Relaxed surfaces of TaAu (P4/mmm)

Miller indices refer to the conventional cell with roughly a = 2.9 Å, c = 4.1 Å. A slab's termination, or an adsorbate's site, needn't be the most stable one. Unless it was free, the lattice is the bulk crystal's, which may come from another functional.

A (101) slab (4 Au and 4 Ta atoms), relaxed in RPBE:
8
Lattice="2.9338 0 0 0 5.1051 0 0 0 22.1029" pbc="T T F"
Au 1.467 0.881 7.393
Ta 0 3.384 7.59
Ta 0 1.7 9.827
Au 1.467 4.278 9.885
Au 1.467 2.607 12.218
Ta 0 0.08 12.276
Ta 0 3.501 14.513
Au 1.467 0.899 14.71

A (101) slab with O added as an adsorbate (8 Au, 1 O and 8 Ta atoms), relaxed in RPBE with the first 8 atoms held:
17
Lattice="-5.8677 0 0 -2.9338 -5.1051 0 0 0 22.1029" pbc="T T F"
Au -7.335 -4.224 6.143
Au -4.401 -4.224 6.143
Ta -5.868 -1.721 6.34
Ta -2.934 -1.721 6.34
Ta -5.868 -3.406 8.577
Ta -2.934 -3.406 8.577
Au -4.401 -0.827 8.635
Au -1.467 -0.827 8.635
Au -4.403 -2.47 10.937
Ta -5.854 -5.06 11.021
Ta -2.951 -5.06 11.021
Au -1.47 -2.555 10.993
Au -7.336 -4.411 13.362
Au -4.402 -4.08 13.367
Ta -5.932 -1.696 13.414
Ta -2.875 -1.696 13.413
O -1.47 -1.619 14.769
